Relaxed surfaces of MnGeO4 (Cmmm)

Miller indices refer to the conventional cell with roughly a = 6.2 Å, b = 6.2 Å, c = 2.9 Å. A slab's termination, or an adsorbate's site, needn't be the most stable one. Unless it was free, the lattice is the bulk crystal's, which may come from another functional.

A (100) slab (4 Ge, 4 Mn and 16 O atoms), relaxed in r2SCAN:
24
Lattice="2.8658 0 0 0 6.2492 0 0 0 26.0129" pbc="T T F"
O 0 3.125 7.091
O 1.433 1.172 8.236
Ge 1.433 3.125 8.172
O 1.433 5.077 8.236
Mn 0 0 8.463
O 0 3.125 9.519
O 0 0 10.251
Mn 0 3.125 11.349
O 1.433 1.899 11.415
O 1.433 4.351 11.415
Ge 1.433 0 11.521
O 0 0 12.67
O 0 3.125 13.342
Ge 1.433 3.125 14.491
O 1.433 1.226 14.597
O 1.433 5.023 14.597
Mn 0 0 14.664
O 0 3.125 15.761
O 0 0 16.494
Mn 0 3.125 17.55
Ge 1.433 0 17.841
O 1.433 1.952 17.776
O 1.433 4.297 17.776
O 0 0 18.922

A (100) slab with H2O added as an adsorbate (8 Ge, 2 H, 8 Mn and 33 O atoms), relaxed in r2SCAN with the first 34 atoms held:
51
Lattice="5.7317 0 0 0 6.2492 0 0 0 26.0129" pbc="T T F"
O 0 3.125 5.841
O 2.866 3.125 5.841
Ge 1.433 3.125 6.922
Ge 4.299 3.125 6.922
O 1.433 1.172 6.986
O 4.299 1.172 6.986
O 1.433 5.077 6.986
O 4.299 5.077 6.986
Mn 0 0 7.213
Mn 2.866 0 7.213
O 0 3.125 8.269
O 2.866 3.125 8.269
O 0 0 9.001
O 2.866 0 9.001
Mn 0 3.125 10.099
Mn 2.866 3.125 10.099
O 1.433 1.899 10.165
O 4.299 1.899 10.165
O 1.433 4.351 10.165
O 4.299 4.351 10.165
Ge 1.433 0 10.271
Ge 4.299 0 10.271
O 0 0 11.42
O 2.866 0 11.42
O 0 3.125 12.092
O 2.866 3.125 12.092
Ge 1.433 3.125 13.241
Ge 4.299 3.125 13.241
O 1.433 1.226 13.347
O 4.299 1.226 13.347
O 1.433 5.023 13.347
O 4.299 5.023 13.347
Mn 0 0 13.414
Mn 2.866 0 13.414
O 0.002 3.101 14.525
O 2.864 3.09 14.487
O 2.863 0.065 15.24
O 0.002 0.049 15.261
Mn 2.869 3.132 16.257
Mn 5.728 3.166 16.382
O 1.476 4.332 16.398
O 4.259 4.335 16.386
Ge 1.442 0.025 16.56
Ge 4.286 0.028 16.564
O 1.437 1.967 16.601
O 4.292 1.961 16.56
O 5.73 6.135 17.688
O 2.863 6.23 17.673
H 5.713 4.586 18.332
O 5.653 3.575 18.373
H 0.699 3.246 18.84

A (100) slab (8 Ge, 8 Mn and 32 O atoms), relaxed in HSE06+D4 with the first 34 atoms held:
48
Lattice="5.7317 0 0 0 6.2492 0 0 0 26.0129" pbc="T T F"
O 0 3.125 5.841
O 2.866 3.125 5.841
Ge 1.433 3.125 6.922
Ge 4.299 3.125 6.922
O 1.433 1.172 6.986
O 4.299 1.172 6.986
O 1.433 5.077 6.986
O 4.299 5.077 6.986
Mn 0 0 7.213
Mn 2.866 0 7.213
O 0 3.125 8.269
O 2.866 3.125 8.269
O 0 0 9.001
O 2.866 0 9.001
Mn 0 3.125 10.099
Mn 2.866 3.125 10.099
O 1.433 1.899 10.165
O 4.299 1.899 10.165
O 1.433 4.351 10.165
O 4.299 4.351 10.165
Ge 1.433 0 10.271
Ge 4.299 0 10.271
O 0 0 11.42
O 2.866 0 11.42
O 0 3.125 12.092
O 2.866 3.125 12.092
Ge 1.433 3.125 13.241
Ge 4.299 3.125 13.241
O 1.433 1.226 13.347
O 4.299 1.226 13.347
O 1.433 5.023 13.347
O 4.299 5.023 13.347
Mn 0 0 13.414
Mn 2.866 0 13.414
O 0 3.125 14.501
O 2.866 3.125 14.501
O 0 0 15.224
O 2.866 0 15.224
Mn 0 3.125 16.273
Mn 2.866 3.125 16.273
O 1.433 1.962 16.483
O 4.299 1.962 16.483
O 1.433 4.287 16.483
O 4.299 4.287 16.483
Ge 1.433 0 16.563
Ge 4.299 0 16.563
O 0 0 17.632
O 2.866 0 17.632

A (100) slab with H2O added as an adsorbate (8 Ge, 2 H, 8 Mn and 33 O atoms), relaxed in HSE06+D4 with the first 34 atoms held:
51
Lattice="5.7317 0 0 0 6.2492 0 0 0 26.0129" pbc="T T F"
O 0 3.125 5.841
O 2.866 3.125 5.841
Ge 1.433 3.125 6.922
Ge 4.299 3.125 6.922
O 1.433 1.172 6.986
O 4.299 1.172 6.986
O 1.433 5.077 6.986
O 4.299 5.077 6.986
Mn 0 0 7.213
Mn 2.866 0 7.213
O 0 3.125 8.269
O 2.866 3.125 8.269
O 0 0 9.001
O 2.866 0 9.001
Mn 0 3.125 10.099
Mn 2.866 3.125 10.099
O 1.433 1.899 10.165
O 4.299 1.899 10.165
O 1.433 4.351 10.165
O 4.299 4.351 10.165
Ge 1.433 0 10.271
Ge 4.299 0 10.271
O 0 0 11.42
O 2.866 0 11.42
O 0 3.125 12.092
O 2.866 3.125 12.092
Ge 1.433 3.125 13.241
Ge 4.299 3.125 13.241
O 1.433 1.226 13.347
O 4.299 1.226 13.347
O 1.433 5.023 13.347
O 4.299 5.023 13.347
Mn 0 0 13.414
Mn 2.866 0 13.414
O 0.002 3.102 14.512
O 2.864 3.092 14.477
O 0.002 0.046 15.241
O 2.863 0.061 15.221
Mn 2.87 3.132 16.232
O 4.259 4.325 16.349
Mn 5.728 3.166 16.351
O 1.476 4.321 16.364
Ge 1.443 0.023 16.532
Ge 4.286 0.027 16.535
O 4.292 1.968 16.516
O 1.437 1.975 16.557
O 5.73 6.133 17.648
O 2.864 6.231 17.634
O 5.653 3.58 18.326
H 5.712 4.588 18.289
H 0.682 3.246 18.809

A (100) slab with NH3 added as an adsorbate (8 Ge, 3 H, 8 Mn, 1 N and 32 O atoms), relaxed in HSE06+D4 with the first 34 atoms held:
52
Lattice="5.7317 0 0 0 6.2492 0 0 0 26.0129" pbc="T T F"
O 0 3.125 5.841
O 2.866 3.125 5.841
Ge 1.433 3.125 6.922
Ge 4.299 3.125 6.922
O 1.433 1.172 6.986
O 4.299 1.172 6.986
O 1.433 5.077 6.986
O 4.299 5.077 6.986
Mn 0 0 7.213
Mn 2.866 0 7.213
O 0 3.125 8.269
O 2.866 3.125 8.269
O 0 0 9.001
O 2.866 0 9.001
Mn 0 3.125 10.099
Mn 2.866 3.125 10.099
O 1.433 1.899 10.165
O 4.299 1.899 10.165
O 1.433 4.351 10.165
O 4.299 4.351 10.165
Ge 1.433 0 10.271
Ge 4.299 0 10.271
O 0 0 11.42
O 2.866 0 11.42
O 0 3.125 12.092
O 2.866 3.125 12.092
Ge 1.433 3.125 13.241
Ge 4.299 3.125 13.241
O 1.433 1.226 13.347
O 4.299 1.226 13.347
O 1.433 5.023 13.347
O 4.299 5.023 13.347
Mn 0 0 13.414
Mn 2.866 0 13.414
O 0 3.132 14.506
O 2.866 3.135 14.476
O 0 6.234 15.242
O 2.866 6.23 15.231
Mn 2.866 3.122 16.225
O 1.467 1.942 16.44
O 4.264 1.942 16.44
Mn 0 3.111 16.365
O 1.456 4.293 16.5
O 4.276 4.293 16.5
Ge 1.44 6.241 16.543
Ge 4.291 6.241 16.543
O 0 0.039 17.656
O 2.866 0.004 17.653
N 0 2.936 18.385
H 0 1.924 18.544
H 0.821 3.375 18.779
H 4.911 3.376 18.779
